Relaxed structures: F-43m CdS(110) on Fm-3m KH(100)

2 cells of CdS(110) on 3 of KH(100), with [1-10] along [011]; the film is strained by +1.8% and −4.1% in the plane and +0.7% along its normal. The learned potential PET-MAD placed the film on the substrate, for up to three pairs of terminations. DFT then relaxed up to 6 Å on each side of the interface, with the rest of the substrate held and the rest of the film rigid, and the same atoms of each slab alone.

The interface (22 Cd, 21 H, 21 K and 22 S atoms), relaxed in r2SCAN+rVV10:
86
Lattice="3.9764 0 0 0 11.9292 0 0 0 53.76" pbc="T T F"
K 3.976 0 6.63
K 3.976 3.976 6.63
K 3.976 7.953 6.63
H 1.983 1.987 6.676
H 1.983 5.963 6.676
H 1.983 9.94 6.676
H 3.975 0.004 9.44
K 1.997 1.996 9.443
H 3.975 3.98 9.44
K 1.997 5.972 9.443
H 3.975 7.957 9.44
K 1.997 9.949 9.443
K 0 0 12.25
H 1.988 1.988 12.25
K 0 3.976 12.25
H 1.988 5.965 12.25
K 0 7.953 12.25
H 1.988 9.941 12.25
H 0 0 15.062
K 1.988 1.988 15.062
H 0 3.976 15.062
K 1.988 5.965 15.062
H 0 7.953 15.062
K 1.988 9.941 15.062
K 0 0 17.874
H 1.988 1.988 17.874
K 0 3.976 17.874
H 1.988 5.965 17.874
K 0 7.953 17.874
H 1.988 9.941 17.874
H 0.037 11.841 20.55
K 2.019 1.897 20.562
H 0.032 4.114 20.569
K 2.015 5.947 20.667
K 2.021 10.11 21.022
H 0.025 7.895 21.269
H 2.1 1.999 23.021
K 0.106 3.75 23.325
K 2.147 7.755 24.038
K 0.122 0.546 24.195
H 2.12 10.722 24.371
H 2.102 5.235 24.459
S 0.147 8.648 26.132
S 0.127 2.866 26.183
Cd 2.112 4.421 26.162
Cd 2.134 10.234 26.183
Cd 0.158 1.442 28.224
S 2.146 11.776 28.154
S 2.142 5.817 28.254
Cd 0.154 7.362 28.285
S 0.175 2.815 30.324
Cd 2.164 4.367 30.309
S 0.173 8.823 30.33
Cd 2.162 10.372 30.281
Cd 0.177 1.391 32.39
S 2.164 5.802 32.389
Cd 0.177 7.356 32.39
S 2.164 11.767 32.389
S 0.176 2.82 34.475
Cd 2.165 4.373 34.477
S 0.176 8.784 34.475
Cd 2.165 10.338 34.477
Cd 0.177 1.391 36.563
S 2.164 5.802 36.562
Cd 0.177 7.356 36.563
S 2.164 11.767 36.562
S 0.176 2.82 38.649
Cd 2.165 4.373 38.65
S 0.176 8.784 38.649
Cd 2.165 10.338 38.65
Cd 0.177 1.391 40.737
S 2.164 5.802 40.735
Cd 0.177 7.356 40.737
S 2.164 11.767 40.735
Cd 2.165 4.325 42.759
Cd 2.165 10.289 42.759
S 0.177 2.773 42.857
S 0.177 8.737 42.857
S 2.167 5.791 44.827
S 2.167 11.756 44.827
Cd 0.179 1.373 45.027
Cd 0.179 7.338 45.027
Cd 2.166 3.938 46.45
Cd 2.166 9.903 46.45
S 0.179 2.695 47.144
S 0.179 8.66 47.144

The strained slab of F-43m CdS(110) alone (22 Cd and 22 S atoms), relaxed in r2SCAN+rVV10:
44
Lattice="3.9764 0 0 0 11.9292 0 0 0 34.56" pbc="T T F"
S 0.203 2.687 6.699
S 0.202 8.653 6.699
Cd 2.19 3.931 7.392
Cd 2.19 9.896 7.392
Cd 0.203 1.367 8.816
Cd 0.203 7.332 8.816
S 2.19 5.784 9.016
S 2.191 11.75 9.015
S 0.201 2.765 10.986
S 0.201 8.729 10.986
Cd 2.189 4.318 11.082
Cd 2.189 10.282 11.082
Cd 0.201 1.385 13.107
S 2.189 5.796 13.106
Cd 0.201 7.349 13.107
S 2.189 11.76 13.106
S 0.201 2.813 15.193
Cd 2.189 4.367 15.194
S 0.201 8.778 15.193
Cd 2.189 10.331 15.194
Cd 0.201 1.385 17.281
S 2.189 5.796 17.279
Cd 0.201 7.349 17.281
S 2.189 11.76 17.279
S 0.201 2.813 19.366
Cd 2.189 4.367 19.367
S 0.201 8.778 19.366
Cd 2.189 10.331 19.367
Cd 0.201 1.385 21.454
S 2.189 5.796 21.453
Cd 0.201 7.349 21.454
S 2.189 11.76 21.453
Cd 2.19 4.318 23.476
Cd 2.19 10.283 23.476
S 0.201 2.766 23.575
S 0.201 8.731 23.575
S 2.191 5.785 25.544
S 2.191 11.75 25.544
Cd 0.204 1.367 25.744
Cd 0.204 7.332 25.744
Cd 2.191 3.931 27.167
Cd 2.191 9.896 27.167
S 0.203 2.689 27.861
S 0.203 8.653 27.861
